Relaxed crystal structures

Ta3Se4 (P63/m), relaxed in r2SCAN+rVV10:
{"group": "P6_3/m", "cell": {"a": 10.037, "c": 3.43}, "sites": [["Ta", "6h", 0.4866, 0.1046, 0.25], ["Se", "2c", "1/3", "2/3", 0.25], ["Se", "6h", 0.3392, 0.2764, 0.25]]}

Ti3Se4 (P63/m), relaxed in r2SCAN+rVV10:
{"group": "P6_3/m", "cell": {"a": 9.841, "c": 3.563}, "sites": [["Ti", "6h", 0.4889, 0.1309, 0.25], ["Se", "2c", "1/3", "2/3", 0.25], ["Se", "6h", 0.3507, 0.3016, 0.25]]}

Hf3Se4 (P63/m), relaxed in r2SCAN+rVV10:
{"group": "P6_3/m", "cell": {"a": 10.257, "c": 3.684}, "sites": [["Hf", "6h", 0.4881, 0.1283, 0.25], ["Se", "2c", "1/3", "2/3", 0.25], ["Se", "6h", 0.3479, 0.2958, 0.25]]}
